Relaxed crystal structures

YMg4Cu (Cmmm), relaxed in r2SCAN:
{"group": "Cmmm", "cell": {"a": 13.507, "b": 20.201, "c": 3.861}, "sites": [["Y", "4g", 0.3009, 0, 0], ["Y", "4i", 0, 0.3667, 0], ["Mg", "2a", 0, 0, 0], ["Mg", "2c", 0.5, 0, 0.5], ["Mg", "4i", 0, 0.1652, 0], ["Mg", "8p", 0.2452, 0.1686, 0], ["Mg", "8q", 0.1191, 0.2554, 0.5], ["Mg", "8q", 0.1313, 0.0801, 0.5], ["Cu", "8q", 0.1591, 0.3942, 0.5]]}

LiCuAl4 (I4/mmm), relaxed in r2SCAN:
{"group": "I4/mmm", "cell": {"a": 3.956, "c": 23.052}, "sites": [["Li", "4e", 0, 0, 0.089], ["Al", "4c", 0, 0.5, 0], ["Al", "4e", 0, 0, 0.4115], ["Al", "8g", 0, 0.5, 0.178], ["Cu", "4e", 0, 0, 0.2469]]}

ScCuAl4 (I4/mmm), relaxed in r2SCAN:
{"group": "I4/mmm", "cell": {"a": 4.058, "c": 22.875}, "sites": [["Sc", "4e", 0, 0, 0.0905], ["Al", "4c", 0, 0.5, 0], ["Al", "4e", 0, 0, 0.4101], ["Al", "8g", 0, 0.5, 0.1812], ["Cu", "4e", 0, 0, 0.2447]]}

ZrCuAl4 (I4/mmm), relaxed in r2SCAN:
{"group": "I4/mmm", "cell": {"a": 4.07, "c": 22.706}, "sites": [["Zr", "4e", 0, 0, 0.0912], ["Al", "4c", 0, 0.5, 0], ["Al", "4e", 0, 0, 0.4107], ["Al", "8g", 0, 0.5, 0.1825], ["Cu", "4e", 0, 0, 0.2453]]}

ScCuAl4 (P4/mmm), relaxed in r2SCAN:
{"group": "P4/mmm", "cell": {"a": 4.005, "c": 11.776}, "sites": [["Cu", "1a", 0, 0, 0], ["Cu", "1c", 0.5, 0.5, 0], ["Al", "4i", 0, 0.5, 0.1402], ["Sc", "2g", 0, 0, 0.3243], ["Al", "2h", 0.5, 0.5, 0.3204], ["Al", "2e", 0, 0.5, 0.5]]}

LuCuAl4 (I4/mmm), relaxed in r2SCAN:
{"group": "I4/mmm", "cell": {"a": 4.123, "c": 23.085}, "sites": [["Lu", "4e", 0, 0, 0.0914], ["Al", "4c", 0, 0.5, 0], ["Al", "4e", 0, 0, 0.4094], ["Al", "8g", 0, 0.5, 0.1835], ["Cu", "4e", 0, 0, 0.244]]}

CaCuZn4 (P-6m2), relaxed in PBEsol:
{"group": "P-6m2", "cell": {"a": 5.209, "c": 4.139}, "sites": [["Ca", "1a", 0, 0, 0], ["Cu", "1c", "1/3", "2/3", 0], ["Zn", "1e", "2/3", "1/3", 0], ["Zn", "3k", 0.4977, 0.5023, 0.5]]}

YCuZn4 (P-6m2), relaxed in PBEsol:
{"group": "P-6m2", "cell": {"a": 5.141, "c": 4.128}, "sites": [["Y", "1a", 0, 0, 0], ["Cu", "1c", "1/3", "2/3", 0], ["Zn", "1e", "2/3", "1/3", 0], ["Zn", "3k", 0.4981, 0.5019, 0.5]]}

ScCuAl4 (P4/mmm), relaxed in r2SCAN:
{"group": "P4/mmm", "cell": {"a": 4.063, "c": 22.818}, "sites": [["Sc", "1a", 0, 0, 0], ["Al", "1c", 0.5, 0.5, 0], ["Al", "4i", 0, 0.5, 0.0912], ["Cu", "2g", 0, 0, 0.1547], ["Cu", "2h", 0.5, 0.5, 0.1651], ["Al", "4i", 0, 0.5, 0.2286], ["Sc", "2h", 0.5, 0.5, 0.3197], ["Al", "2g", 0, 0, 0.3198], ["Al", "4i", 0, 0.5, 0.41], ["Sc", "1d", 0.5, 0.5, 0.5], ["Al", "1b", 0, 0, 0.5]]}

ScCuAl4 (I4/mmm), relaxed in r2SCAN:
{"group": "I4/mmm", "cell": {"a": 4.046, "c": 45.997}, "sites": [["Sc", "4e", 0, 0, 0.0446], ["Sc", "4e", 0, 0, 0.1341], ["Al", "4c", 0, 0.5, 0], ["Al", "4e", 0, 0, 0.4551], ["Al", "4e", 0, 0, 0.3651], ["Al", "8g", 0, 0.5, 0.0895], ["Al", "8g", 0, 0.5, 0.1806], ["Al", "4d", 0, 0.5, 0.25], ["Cu", "4e", 0, 0, 0.2147], ["Cu", "4e", 0, 0, 0.284]]}

LiCuAl4 (P4/mmm), relaxed in r2SCAN:
{"group": "P4/mmm", "cell": {"a": 4.079, "c": 16.542}, "sites": [["Cu", "1a", 0, 0, 0], ["Li", "1c", 0.5, 0.5, 0], ["Al", "4i", 0, 0.5, 0.0954], ["Cu", "2h", 0.5, 0.5, 0.1803], ["Al", "4i", 0, 0.5, 0.2659], ["Li", "2h", 0.5, 0.5, 0.3822], ["Al", "2g", 0, 0, 0.3796], ["Al", "2e", 0, 0.5, 0.5]]}

ScCuGa4 (I4/mmm), relaxed in PBEsol:
{"group": "I4/mmm", "cell": {"a": 4.017, "c": 22.982}, "sites": [["Sc", "4e", 0, 0, 0.0898], ["Ga", "4c", 0, 0.5, 0], ["Ga", "4e", 0, 0, 0.4127], ["Ga", "8g", 0, 0.5, 0.1794], ["Cu", "4e", 0, 0, 0.2447]]}

ScCuAl4 (I4/mmm), relaxed in r2SCAN:
{"group": "I4/mmm", "cell": {"a": 4.028, "c": 46.511}, "sites": [["Cu", "2a", 0, 0, 0], ["Cu", "2b", 0, 0, 0.5], ["Cu", "4e", 0, 0, 0.2476], ["Sc", "4e", 0, 0, 0.082], ["Sc", "4e", 0, 0, 0.1711], ["Al", "4e", 0, 0, 0.4193], ["Al", "4e", 0, 0, 0.3296], ["Al", "8g", 0, 0.5, 0.0352], ["Al", "8g", 0, 0.5, 0.1262], ["Al", "8g", 0, 0.5, 0.2157]]}

MgCuAl4 (P4/mmm), no spin, relaxed in r2SCAN:
{"group": "P4/mmm", "cell": {"a": 4.039, "c": 23.244}, "sites": [["Mg", "1a", 0, 0, 0], ["Al", "1c", 0.5, 0.5, 0], ["Al", "4i", 0, 0.5, 0.0916], ["Cu", "2g", 0, 0, 0.1597], ["Cu", "2h", 0.5, 0.5, 0.1637], ["Al", "4i", 0, 0.5, 0.231], ["Mg", "2h", 0.5, 0.5, 0.3212], ["Al", "2g", 0, 0, 0.3211], ["Al", "4i", 0, 0.5, 0.411], ["Mg", "1d", 0.5, 0.5, 0.5], ["Al", "1b", 0, 0, 0.5]]}

ScCuBe4 (Cmmm), relaxed in PBEsol:
{"group": "Cmmm", "cell": {"a": 4.442, "b": 8.111, "c": 3.588}, "sites": [["Sc", "2a", 0, 0, 0], ["Cu", "2c", 0.5, 0, 0.5], ["Be", "4i", 0, 0.3218, 0], ["Be", "4f", 0.25, 0.25, 0.5]]}

TiCuAl4 (I4/mmm), relaxed in PBEsol:
{"group": "I4/mmm", "cell": {"a": 3.957, "c": 22.364}, "sites": [["Ti", "4e", 0, 0, 0.089], ["Al", "4c", 0, 0.5, 0], ["Al", "4e", 0, 0, 0.412], ["Al", "8g", 0, 0.5, 0.1778], ["Cu", "4e", 0, 0, 0.2472]]}

ScCuAl4 (P4/mmm), relaxed in r2SCAN:
{"group": "P4/mmm", "cell": {"a": 4.07, "c": 22.718}, "sites": [["Al", "2f", 0, 0.5, 0], ["Sc", "2g", 0, 0, 0.0899], ["Al", "2h", 0.5, 0.5, 0.0905], ["Al", "4i", 0, 0.5, 0.1804], ["Sc", "2g", 0, 0, 0.271], ["Al", "2h", 0.5, 0.5, 0.2709], ["Al", "4i", 0, 0.5, 0.3626], ["Cu", "2g", 0, 0, 0.4274], ["Cu", "2h", 0.5, 0.5, 0.436], ["Al", "2e", 0, 0.5, 0.5]]}
